Relaxed structures from a DFT study of a Si dangling bond (backed by three O) near the interface of SiO2 on the polar faces of 4H-SiC

They can include metastable forms and reference structures, such as a clean host or a free molecule. Learned potentials proposed many of the starting structures, and made any amorphous part.

A reaction's end (C91H10NO63Si120, net moment 1 μB), relaxed in r2SCAN:
285
Lattice="11.0972 0 0 -0.4268 11.089 0 -0.8096 0.6209 25.9901" pbc="T T T"
C 4.06 4.644 0.504
C 4.932 1.642 0.646
C 3.17 7.636 0.631
C 7.959 1.052 0.742
C 0.974 5.308 0.735
C 6.158 6.869 0.704
C 8.276 9.035 0.705
C 10.849 0.118 0.764
C 1.887 2.391 0.761
C 10.012 3.062 0.782
C 7.031 3.899 0.78
C 9.181 6.074 0.818
C 0.182 8.296 0.805
C 5.302 9.823 0.787
C 2.316 10.57 0.76
Si 3.627 2.904 1.243
Si 2.756 5.862 1.181
Si 5.736 5.135 1.308
Si 4.877 8.093 1.346
Si 1.893 8.828 1.349
Si 7.032 10.329 1.283
Si 1.457 0.671 1.388
Si 6.592 2.186 1.357
Si 0.605 3.583 1.392
Si 8.736 4.325 1.395
Si -0.227 6.593 1.443
Si 7.854 7.329 1.362
Si 9.983 9.507 1.386
Si 4.032 11.051 1.368
Si 9.635 1.374 1.501
C 2.751 5.848 3.13
C 6.59 2.156 3.239
C 3.616 2.904 3.169
C 5.726 5.118 3.203
C 7.873 7.324 3.241
C 4.876 8.079 3.224
C 1.903 8.81 3.236
C 7.033 10.315 3.198
C 4.033 11.043 3.245
C 1.467 0.672 3.265
C 9.599 1.395 3.334
C 0.615 3.615 3.266
C 8.733 4.361 3.266
C -0.225 6.579 3.293
C 9.998 9.529 3.265
Si 5.307 3.391 3.846
Si 2.335 4.13 3.829
Si 4.446 6.347 3.829
Si 6.588 8.576 3.844
Si 6.171 0.433 3.868
Si 3.181 1.183 3.863
Si 0.208 1.9 3.922
Si 8.295 2.635 3.898
Si 10.444 4.849 3.898
Si 7.435 5.599 3.863
Si 1.494 7.075 3.859
Si 9.579 7.81 3.894
Si 3.605 9.312 3.872
Si 0.617 10.031 3.886
Si 8.722 10.759 3.905
C 2.339 4.125 5.742
C 4.449 6.343 5.737
C 6.587 8.565 5.746
C 6.166 0.418 5.762
C 3.181 1.172 5.768
C 0.197 1.898 5.801
C 8.293 2.634 5.778
C 5.309 3.381 5.751
C 10.438 4.851 5.778
C 7.438 5.597 5.754
C 1.489 7.074 5.755
C 9.581 7.808 5.779
C 3.603 9.303 5.767
C 0.618 10.03 5.782
C 8.721 10.756 5.787
Si 1.478 0.67 6.412
Si 9.575 1.398 6.396
Si 6.583 2.14 6.388
Si 3.609 2.894 6.394
Si 0.636 3.631 6.391
Si 8.724 4.363 6.382
Si 5.726 5.112 6.37
Si 2.757 5.845 6.39
Si -0.22 6.579 6.382
Si 7.861 7.329 6.374
Si 4.881 8.068 6.38
Si 1.904 8.799 6.397
Si 10.007 9.533 6.407
Si 7.011 10.28 6.404
Si 4.034 11.026 6.398
C 1.476 0.675 8.304
C 9.574 1.399 8.273
C 6.579 2.134 8.275
C 3.611 2.892 8.298
C 0.64 3.634 8.273
C 8.728 4.364 8.264
C 5.725 5.117 8.258
C 2.756 5.847 8.293
C -0.216 6.588 8.263
C 7.86 7.337 8.254
C 4.884 8.069 8.28
C 1.904 8.802 8.293
C 10.008 9.541 8.295
C 7.012 10.285 8.3
C 4.032 11.026 8.299
Si 9.159 6.119 8.846
Si 7.872 0.924 8.928
Si 4.88 1.657 8.95
Si 1.907 2.407 8.935
Si 10.035 3.115 8.868
Si 6.991 3.865 8.855
Si 4.032 4.615 8.929
Si 1.05 5.353 8.924
Si 6.162 6.837 8.903
Si 3.186 7.572 8.928
Si 0.196 8.309 8.916
Si 8.294 9.053 8.917
Si 5.306 9.79 8.932
Si 2.328 10.529 8.928
Si -0.667 11.272 8.921
C 10.046 3.108 10.734
C 6.985 3.86 10.712
C 9.159 6.127 10.701
C 7.876 0.933 10.845
C 1.906 2.417 10.845
C 4.035 4.619 10.84
C 1.048 5.352 10.84
C 6.165 6.837 10.808
C 3.19 7.577 10.841
C 0.193 8.305 10.811
C 8.294 9.056 10.815
C 5.307 9.792 10.843
C 2.324 10.532 10.823
C -0.67 11.281 10.816
C 4.879 1.656 10.881
Si 8.729 4.365 11.137
Si 1.468 0.684 11.426
Si 5.768 5.098 11.413
Si -0.264 6.572 11.419
Si 7.883 7.309 11.411
Si 1.894 8.807 11.436
Si 10.011 9.55 11.415
Si 9.589 1.436 11.469
Si 6.601 2.177 11.466
Si 3.601 2.907 11.506
Si 0.599 3.628 11.474
Si 2.761 5.851 11.467
Si 4.899 8.067 11.477
Si 7.019 10.288 11.454
Si 4.019 11.006 11.489
C 8.733 4.347 12.866
C 1.474 0.68 13.292
C 5.808 5.085 13.305
C -0.289 6.543 13.327
C 7.897 7.28 13.315
C 1.876 8.8 13.323
C 10.012 9.568 13.294
C 6.614 2.185 13.407
C 0.563 3.632 13.437
C 2.778 5.862 13.383
C 4.914 8.06 13.432
C 7.018 10.287 13.352
C 4.018 10.986 13.421
C 9.582 1.461 13.451
C 3.577 2.922 13.477
Si 7.63 5.45 13.841
Si 8.352 2.88 13.921
Si 10.196 4.803 13.89
Si 4.545 6.305 13.937
Si 1.414 7.075 13.917
Si 9.592 7.824 13.869
Si 0.614 10.05 13.908
Si 8.726 10.791 13.948
Si 6.168 0.436 13.971
Si 3.159 1.152 13.977
Si 0.221 1.88 14.005
Si 5.337 3.414 13.968
Si 2.248 4.193 14.048
Si 6.657 8.534 13.983
Si 3.557 9.224 14.043
C 8.717 4.411 15.191
H 1.266 7.142 15.369
O 9.531 7.96 15.511
O 6.05 0.445 15.598
O 2.959 1.036 15.619
O 5.459 3.614 15.628
O 4.756 6.173 15.591
O 6.973 8.581 15.631
O 0.676 10.213 15.565
O 8.726 10.539 15.59
O 0.422 1.664 15.681
O 2.044 4.459 15.691
O 3.346 8.952 15.686
Si 8.478 9.025 16.141
Si 1.53 0.554 16.233
H 8.703 4.452 16.277
Si 5.154 4.913 16.523
Si 6.202 0.782 17.141
H 10.385 1.741 17.064
Si 2.386 5.131 17.114
Si 3.049 8.254 17.116
O 2.421 6.751 17.162
O 7.428 1.809 17.348
O 3.885 4.628 17.505
O 4.868 1.507 17.74
O 6.265 5.269 17.672
O 8.725 8.987 17.721
O 1.655 0.428 17.845
O 10.02 1.565 17.947
O 4.505 8.146 17.857
O 6.023 10.438 17.892
O 2.08 9.109 18.093
O 1.481 4.569 18.341
Si 8.609 2.158 18.394
O 8.704 3.788 18.556
Si 5.561 9.096 18.645
O 8.937 6.505 18.729
Si 8.379 8.019 18.952
Si 1.459 10.336 18.952
O 6.752 8.071 19.059
Si 4.524 2.189 19.16
Si 5.97 4.947 19.232
H 4.417 6.768 19.193
O 2.972 2.595 19.314
O 5.434 3.482 19.495
Si 8.739 5.095 19.506
Si 1.844 3.686 19.659
O 0.042 10.026 19.654
O 8.165 1.453 19.783
N 4.73 6.102 19.916
O 4.827 9.515 20.014
O 0.506 2.991 20.226
O 7.241 5.233 20.16
O 2.49 10.662 20.188
O 4.967 1.129 20.277
H 3.899 5.613 20.297
O 9.013 8.619 20.295
O 9.825 4.892 20.668
H 5.148 6.656 20.664
Si 4.039 10.746 20.701
Si 10.081 9.708 20.836
O 2.426 4.676 20.867
Si 8.653 1.172 21.297
Si -0.53 3.604 21.332
O 9.257 11.009 21.33
O 9.485 2.501 21.738
O 1.043 6.7 21.753
O -0.231 9.027 22.073
O 7.324 0.933 22.201
Si 1.638 5.259 22.204
O 4.512 10.663 22.24
O 0.423 4.207 22.513
Si 0.192 7.645 22.775
Si 5.612 11.53 23.092
O 9.966 6.797 23.203
O 2.561 5.527 23.49
O 5.204 1.587 23.82
O 1.158 7.919 24.041
O 8.847 4.465 24.089
O 4.102 3.711 24.213
O 9.758 2.038 24.314
O 5.081 6.006 24.295
O 3.936 8.192 24.267
O 6.67 8.261 24.271
O 2.379 10.125 24.328
O 8.702 10.388 24.326
O 6.159 10.663 24.316
O -0.004 11.248 24.33
O 2.616 1.592 24.36
Si 9.588 5.885 24.488
Si 3.688 5.185 24.629
Si 4.066 2.216 24.763
Si 5.321 7.525 24.837
Si 2.445 8.576 24.783
Si 7.317 9.68 24.851
Si 1.495 11.329 24.913
Si 9.631 11.634 24.898
Si 8.796 3.131 25.055
O 7.439 2.155 25.324
O -0.089 5.687 25.285
O 8.538 6.771 25.353
H 0.995 3.023 25.656
H 6.257 4.506 25.676
H -0.65 8.872 25.7
H 4.458 10.455 25.686

A reaction's end (C91H10NO63Si120, net moment 1 μB), relaxed in r2SCAN:
285
Lattice="11.0972 0 0 -0.4268 11.089 0 -0.8096 0.6209 25.9901" pbc="T T T"
C 4.048 4.632 0.512
C 3.157 7.624 0.632
C 7.947 1.04 0.741
C 4.921 1.631 0.651
C 0.958 5.3 0.731
C 6.143 6.861 0.707
C 8.263 9.027 0.708
C 10.838 0.111 0.767
C 1.873 2.381 0.763
C 10 3.05 0.788
C 7.02 3.889 0.782
C 9.17 6.066 0.82
C 0.17 8.288 0.807
C 5.291 9.814 0.787
C 2.305 10.559 0.762
Si 3.613 2.895 1.239
Si 2.74 5.851 1.175
Si 5.725 5.128 1.301
Si 4.864 8.084 1.339
Si 1.882 8.817 1.347
Si 7.02 10.32 1.277
Si 1.446 0.66 1.384
Si 6.583 2.173 1.353
Si 0.592 3.577 1.387
Si 8.725 4.316 1.395
Si -0.238 6.584 1.44
Si 7.84 7.32 1.357
Si 9.97 9.499 1.382
Si 4.021 11.041 1.367
Si 9.62 1.364 1.499
C 2.739 5.842 3.131
C 6.582 2.15 3.241
C 3.608 2.897 3.168
C 5.716 5.11 3.201
C 7.863 7.318 3.24
C 4.866 8.071 3.223
C 1.893 8.804 3.236
C 7.022 10.311 3.197
C 4.023 11.035 3.246
C 1.456 0.667 3.264
C 9.59 1.387 3.334
C 0.607 3.608 3.266
C 8.724 4.355 3.268
C -0.233 6.571 3.293
C 9.988 9.52 3.264
Si 5.298 3.385 3.849
Si 2.329 4.124 3.827
Si 4.436 6.34 3.83
Si 6.579 8.57 3.843
Si 6.159 0.428 3.867
Si 3.173 1.177 3.863
Si 0.198 1.895 3.926
Si 8.287 2.631 3.896
Si 10.433 4.843 3.898
Si 7.426 5.593 3.861
Si 1.485 7.071 3.857
Si 9.57 7.803 3.894
Si 3.595 9.306 3.872
Si 0.607 10.025 3.886
Si 8.714 10.75 3.904
C 2.332 4.125 5.74
C 4.443 6.343 5.736
C 6.579 8.565 5.744
C 6.159 0.417 5.761
C 3.173 1.172 5.766
C 0.19 1.897 5.801
C 8.286 2.631 5.777
C 5.302 3.38 5.751
C 10.432 4.849 5.777
C 7.431 5.595 5.753
C 1.483 7.073 5.754
C 9.574 7.807 5.777
C 3.597 9.303 5.767
C 0.611 10.029 5.781
C 8.713 10.755 5.786
Si 1.471 0.669 6.412
Si 9.568 1.395 6.396
Si 6.575 2.138 6.388
Si 3.602 2.893 6.396
Si 0.629 3.629 6.391
Si 8.717 4.361 6.383
Si 5.719 5.111 6.371
Si 2.752 5.844 6.391
Si -0.227 6.578 6.381
Si 7.854 7.327 6.373
Si 4.874 8.067 6.381
Si 1.897 8.798 6.399
Si 10 9.532 6.408
Si 7.004 10.278 6.405
Si 4.026 11.026 6.4
C 7.852 7.334 8.249
C 1.47 0.672 8.302
C 9.567 1.394 8.269
C 6.572 2.129 8.271
C 3.604 2.888 8.296
C 0.635 3.63 8.27
C 8.721 4.36 8.26
C 5.717 5.114 8.256
C 2.75 5.843 8.291
C -0.222 6.583 8.258
C 4.877 8.066 8.277
C 1.897 8.799 8.29
C 10.001 9.537 8.292
C 7.004 10.282 8.297
C 4.025 11.023 8.297
Si 9.152 6.117 8.842
Si 7.864 0.92 8.929
Si 1.901 2.404 8.938
Si 10.029 3.109 8.864
Si 6.983 3.861 8.853
Si 4.024 4.611 8.933
Si 1.044 5.349 8.925
Si 6.154 6.833 8.904
Si 3.179 7.567 8.93
Si 0.188 8.303 8.914
Si 8.287 9.048 8.917
Si 5.299 9.786 8.935
Si 2.322 10.525 8.928
Si -0.674 11.269 8.921
Si 4.873 1.655 8.953
C 10.042 3.099 10.726
C 6.975 3.852 10.705
C 9.152 6.123 10.691
C 7.869 0.926 10.84
C 1.899 2.413 10.846
C 4.029 4.613 10.842
C 1.043 5.346 10.836
C 6.157 6.832 10.802
C 3.184 7.57 10.838
C 0.183 8.298 10.804
C 8.286 9.048 10.812
C 5.3 9.786 10.841
C 2.318 10.527 10.817
C -0.677 11.278 10.813
C 4.871 1.654 10.883
Si 8.723 4.358 11.123
Si 1.463 0.678 11.427
Si 5.762 5.096 11.412
Si -0.266 6.564 11.416
Si 7.872 7.302 11.409
Si 1.885 8.801 11.434
Si 10.004 9.546 11.413
Si 9.578 1.43 11.469
Si 6.596 2.167 11.47
Si 3.593 2.905 11.521
Si 0.595 3.625 11.475
Si 2.756 5.847 11.478
Si 4.892 8.062 11.485
Si 7.011 10.282 11.459
Si 4.012 11.001 11.495
C 8.73 4.343 12.847
C 1.469 0.68 13.284
C 5.807 5.084 13.294
C -0.293 6.537 13.319
C 7.892 7.275 13.307
C 1.866 8.799 13.306
C 10.007 9.562 13.282
C 7.012 10.284 13.348
C 9.577 1.457 13.448
C 6.611 2.179 13.404
C 0.556 3.629 13.428
C 2.775 5.862 13.387
C 4.911 8.056 13.432
C 4.01 10.983 13.417
C 3.576 2.925 13.489
Si 7.628 5.441 13.824
Si 8.347 2.883 13.905
Si 10.187 4.796 13.875
Si 1.411 7.077 13.921
Si 9.588 7.819 13.869
Si 0.608 10.048 13.904
Si 8.721 10.784 13.947
Si 6.159 0.431 13.984
Si 3.156 1.149 13.982
Si 0.218 1.877 14.013
Si 5.343 3.417 13.993
Si 4.548 6.299 13.959
Si 6.654 8.532 13.99
Si 3.542 9.218 14.046
Si 2.235 4.199 14.069
C 8.712 4.412 15.172
H 1.249 7.155 15.368
O 9.535 7.956 15.5
O 6.042 0.437 15.602
O 2.953 1.024 15.615
O 5.527 3.628 15.624
O 4.789 6.154 15.59
O 6.988 8.577 15.624
O 0.658 10.214 15.552
O 8.732 10.534 15.581
O 0.426 1.662 15.676
O 1.961 4.487 15.684
O 3.286 8.94 15.655
Si 1.527 0.543 16.241
Si 8.489 9.024 16.151
H 8.692 4.451 16.257
Si 5.18 4.904 16.567
H 10.395 1.716 17.099
Si 2.391 5.121 17.123
O 2.458 6.737 17.123
Si 3.075 8.243 17.121
Si 6.22 0.775 17.157
O 7.446 1.816 17.306
O 3.858 4.518 17.414
O 6.247 5.273 17.717
O 4.56 8.244 17.735
O 8.773 8.981 17.716
O 4.885 1.481 17.762
O 1.224 11.497 17.841
O 6.105 10.447 17.896
O 10.005 1.493 17.957
O 2.078 9.088 18.082
Si 8.609 2.155 18.377
O 1.488 4.569 18.355
O 8.768 3.774 18.495
Si 5.59 9.089 18.621
O 8.966 6.49 18.682
Si 8.401 7.993 18.935
Si 1.474 10.314 18.95
O 6.788 8.078 19.027
Si 4.545 2.221 19.168
O 2.973 2.58 19.309
Si 5.879 5.053 19.331
O 5.444 3.504 19.465
Si 8.733 5.078 19.459
Si 1.848 3.669 19.668
O 0.058 10.017 19.66
O 8.139 1.467 19.769
N 4.729 6.091 19.973
O 4.859 9.539 19.982
O 7.277 5.211 20.135
O 0.502 2.956 20.218
O 2.505 10.651 20.176
O 4.966 1.151 20.298
O 9.045 8.581 20.284
H 3.879 5.714 20.361
H 5.034 6.916 20.464
O 9.833 4.873 20.622
Si 4.058 10.75 20.672
Si 10.08 9.697 20.822
O 2.38 4.619 20.91
Si 8.641 1.167 21.271
Si -0.542 3.591 21.301
O 9.234 10.992 21.303
O 9.478 2.483 21.735
O 1.031 6.687 21.774
H 6.67 7.552 21.792
O -0.242 9.032 22.084
O 7.327 0.921 22.204
Si 1.604 5.23 22.21
O 4.511 10.646 22.226
O 0.367 4.2 22.522
Si 0.177 7.643 22.768
Si 5.605 11.513 23.069
O 9.946 6.803 23.211
O 2.505 5.493 23.528
O 5.198 1.558 23.83
O 8.814 4.464 24.106
O 1.13 7.919 24.055
O 4.108 3.699 24.233
O 9.75 2.034 24.322
O 5.06 5.993 24.316
O 3.923 8.185 24.273
O 6.664 8.246 24.296
O 2.374 10.119 24.339
O 8.697 10.376 24.339
O 6.149 10.652 24.311
O -0.014 11.24 24.337
O 2.605 1.589 24.374
Si 9.573 5.88 24.479
Si 3.665 5.171 24.619
Si 4.064 2.201 24.756
Si 5.304 7.513 24.831
Si 2.428 8.564 24.773
Si 7.304 9.673 24.846
Si 1.485 11.322 24.909
Si 9.619 11.628 24.892
Si 8.782 3.124 25.051
O 7.429 2.142 25.331
O -0.108 5.666 25.289
O 8.534 6.767 25.362
H 0.982 3.012 25.658
H 6.241 4.497 25.678
H -0.659 8.862 25.701
H 4.45 10.446 25.685

A reaction's end (C91H10NO63Si120, net moment 1 μB), relaxed in r2SCAN:
285
Lattice="11.0972 0 0 -0.4268 11.089 0 -0.8096 0.6209 25.9901" pbc="T T T"
C 4.06 4.643 0.504
C 4.932 1.641 0.646
C 3.17 7.635 0.631
C 7.959 1.052 0.742
C 0.974 5.308 0.735
C 6.158 6.869 0.704
C 8.276 9.035 0.705
C 10.849 0.118 0.764
C 1.887 2.391 0.761
C 10.012 3.062 0.782
C 7.031 3.899 0.78
C 9.181 6.074 0.818
C 0.183 8.296 0.805
C 5.302 9.823 0.787
C 2.316 10.569 0.759
Si 3.627 2.904 1.243
Si 2.756 5.862 1.181
Si 5.736 5.135 1.308
Si 4.877 8.093 1.345
Si 1.893 8.828 1.349
Si 7.032 10.328 1.283
Si 1.457 0.671 1.388
Si 6.592 2.186 1.357
Si 0.605 3.582 1.392
Si 8.736 4.325 1.395
Si -0.227 6.593 1.443
Si 7.854 7.329 1.362
Si 9.983 9.507 1.386
Si 4.032 11.051 1.368
Si 9.635 1.373 1.501
C 2.751 5.848 3.13
C 6.59 2.156 3.239
C 3.616 2.904 3.169
C 5.726 5.117 3.203
C 7.873 7.324 3.241
C 4.876 8.079 3.223
C 1.903 8.81 3.236
C 7.033 10.315 3.198
C 4.033 11.043 3.245
C 1.467 0.672 3.265
C 9.599 1.395 3.334
C 0.616 3.615 3.266
C 8.733 4.361 3.266
C -0.225 6.579 3.293
C 9.998 9.529 3.265
Si 5.307 3.391 3.846
Si 2.335 4.13 3.829
Si 4.446 6.347 3.829
Si 6.588 8.576 3.844
Si 6.171 0.433 3.868
Si 3.181 1.183 3.863
Si 0.208 1.9 3.922
Si 8.295 2.635 3.898
Si 10.444 4.849 3.898
Si 7.435 5.599 3.863
Si 1.494 7.075 3.858
Si 9.58 7.81 3.894
Si 3.605 9.312 3.872
Si 0.617 10.031 3.886
Si 8.722 10.759 3.905
C 2.339 4.125 5.742
C 4.449 6.343 5.736
C 6.587 8.565 5.745
C 6.166 0.418 5.762
C 3.181 1.172 5.768
C 0.197 1.898 5.8
C 8.293 2.634 5.778
C 5.309 3.381 5.751
C 10.438 4.851 5.778
C 7.439 5.597 5.754
C 1.489 7.074 5.755
C 9.581 7.808 5.779
C 3.604 9.303 5.767
C 0.618 10.03 5.782
C 8.721 10.756 5.787
Si 1.478 0.67 6.411
Si 9.575 1.398 6.396
Si 6.583 2.14 6.387
Si 3.609 2.894 6.394
Si 0.636 3.63 6.39
Si 8.724 4.363 6.382
Si 5.726 5.112 6.37
Si 2.757 5.845 6.39
Si -0.22 6.579 6.382
Si 7.861 7.328 6.374
Si 4.881 8.068 6.38
Si 1.904 8.799 6.397
Si 10.007 9.533 6.407
Si 7.011 10.28 6.404
Si 4.034 11.026 6.397
C 1.477 0.675 8.304
C 9.574 1.399 8.273
C 6.579 2.134 8.274
C 3.611 2.892 8.298
C 0.64 3.634 8.273
C 8.728 4.364 8.263
C 5.725 5.117 8.258
C 2.756 5.847 8.293
C -0.216 6.588 8.262
C 7.86 7.337 8.254
C 4.884 8.069 8.28
C 1.905 8.802 8.292
C 10.008 9.541 8.295
C 7.012 10.285 8.3
C 4.032 11.026 8.299
Si 9.16 6.119 8.846
Si 7.872 0.924 8.928
Si 4.88 1.657 8.95
Si 1.907 2.407 8.935
Si 10.035 3.115 8.868
Si 6.991 3.865 8.855
Si 4.032 4.615 8.929
Si 1.05 5.353 8.923
Si 6.162 6.837 8.903
Si 3.186 7.572 8.928
Si 0.196 8.309 8.916
Si 8.294 9.052 8.917
Si 5.306 9.79 8.932
Si 2.329 10.529 8.928
Si -0.666 11.272 8.921
C 10.046 3.108 10.734
C 6.985 3.86 10.712
C 9.159 6.127 10.7
C 7.876 0.932 10.845
C 1.906 2.417 10.845
C 4.035 4.619 10.84
C 1.048 5.352 10.84
C 6.165 6.837 10.807
C 3.19 7.577 10.841
C 0.193 8.305 10.81
C 8.294 9.055 10.815
C 5.308 9.792 10.842
C 2.324 10.532 10.823
C -0.669 11.281 10.816
C 4.879 1.656 10.88
Si 8.729 4.365 11.137
Si 1.468 0.684 11.426
Si 5.769 5.098 11.413
Si -0.263 6.572 11.419
Si 7.883 7.309 11.411
Si 1.894 8.807 11.436
Si 10.011 9.55 11.415
Si 9.589 1.436 11.469
Si 6.601 2.177 11.466
Si 3.601 2.907 11.506
Si 0.599 3.628 11.474
Si 2.761 5.851 11.467
Si 4.9 8.067 11.476
Si 7.019 10.288 11.454
Si 4.019 11.006 11.488
C 8.734 4.347 12.866
C 1.474 0.68 13.292
C 5.809 5.085 13.304
C -0.289 6.543 13.326
C 7.897 7.28 13.314
C 1.876 8.8 13.323
C 10.013 9.568 13.293
C 6.614 2.185 13.407
C 0.563 3.632 13.436
C 2.778 5.862 13.383
C 4.915 8.06 13.432
C 7.018 10.287 13.351
C 4.018 10.986 13.421
C 9.582 1.461 13.45
C 3.577 2.922 13.477
Si 7.631 5.45 13.841
Si 8.353 2.88 13.921
Si 10.196 4.803 13.89
Si 4.545 6.305 13.937
Si 1.415 7.075 13.917
Si 9.593 7.824 13.868
Si 0.614 10.05 13.908
Si 8.727 10.791 13.948
Si 6.168 0.436 13.971
Si 3.159 1.152 13.976
Si 0.221 1.88 14.005
Si 5.337 3.414 13.968
Si 2.248 4.193 14.048
Si 6.658 8.534 13.983
Si 3.557 9.224 14.043
C 8.717 4.411 15.191
H 1.266 7.143 15.369
O 9.532 7.96 15.511
O 6.051 0.444 15.598
O 2.96 1.036 15.618
O 5.46 3.614 15.627
O 4.757 6.173 15.591
O 6.973 8.581 15.631
O 0.676 10.213 15.565
O 8.727 10.539 15.59
O 0.422 1.664 15.681
O 2.044 4.458 15.691
O 3.346 8.951 15.686
Si 8.478 9.025 16.14
Si 1.53 0.554 16.233
H 8.703 4.452 16.277
Si 5.154 4.912 16.523
Si 6.203 0.781 17.141
H 10.386 1.74 17.065
Si 2.387 5.131 17.114
Si 3.049 8.253 17.116
O 2.422 6.75 17.161
O 7.429 1.808 17.348
O 3.885 4.628 17.504
O 4.869 1.506 17.741
O 6.265 5.269 17.672
O 8.726 8.987 17.721
O 1.655 0.428 17.845
O 10.021 1.564 17.948
O 4.505 8.145 17.857
O 6.023 10.437 17.891
O 2.081 9.109 18.092
O 1.482 4.568 18.341
Si 8.61 2.157 18.394
O 8.705 3.787 18.555
Si 5.562 9.095 18.645
O 8.938 6.505 18.729
Si 8.379 8.018 18.952
Si 1.46 10.336 18.952
O 6.753 8.07 19.059
Si 4.525 2.189 19.16
Si 5.97 4.947 19.232
H 4.415 6.764 19.196
O 2.973 2.595 19.315
O 5.436 3.481 19.495
Si 8.74 5.095 19.505
Si 1.845 3.685 19.66
O 0.043 10.024 19.654
O 8.165 1.453 19.784
N 4.728 6.098 19.918
O 4.828 9.515 20.014
O 0.507 2.99 20.226
O 7.242 5.232 20.159
O 2.491 10.662 20.188
O 4.969 1.128 20.277
H 3.898 5.608 20.3
O 9.013 8.619 20.295
O 9.826 4.892 20.667
H 5.145 6.653 20.666
Si 4.04 10.746 20.701
Si 10.082 9.708 20.836
O 2.426 4.675 20.868
Si 8.653 1.172 21.297
Si -0.529 3.604 21.332
O 9.258 11.01 21.329
O 9.485 2.501 21.739
O 1.043 6.7 21.753
O -0.232 9.027 22.073
O 7.325 0.932 22.201
Si 1.638 5.259 22.205
O 4.513 10.663 22.24
O 0.423 4.207 22.514
Si 0.192 7.645 22.775
Si 5.612 11.53 23.092
O 9.966 6.796 23.203
O 2.56 5.528 23.491
O 5.204 1.587 23.82
O 1.157 7.919 24.041
O 8.847 4.465 24.089
O 4.101 3.711 24.213
O 9.758 2.037 24.314
O 5.081 6.006 24.295
O 3.936 8.191 24.267
O 6.67 8.261 24.271
O 2.379 10.125 24.328
O 8.703 10.388 24.326
O 6.159 10.663 24.316
O -0.004 11.248 24.33
O 2.617 1.592 24.36
Si 9.588 5.885 24.488
Si 3.688 5.185 24.63
Si 4.066 2.216 24.763
Si 5.321 7.525 24.837
Si 2.445 8.576 24.783
Si 7.318 9.679 24.851
Si 1.495 11.329 24.913
Si 9.631 11.634 24.898
Si 8.796 3.131 25.054
O 7.439 2.155 25.324
O -0.089 5.687 25.286
O 8.538 6.77 25.353
H 0.995 3.023 25.656
H 6.257 4.506 25.676
H -0.65 8.872 25.7
H 4.458 10.455 25.686
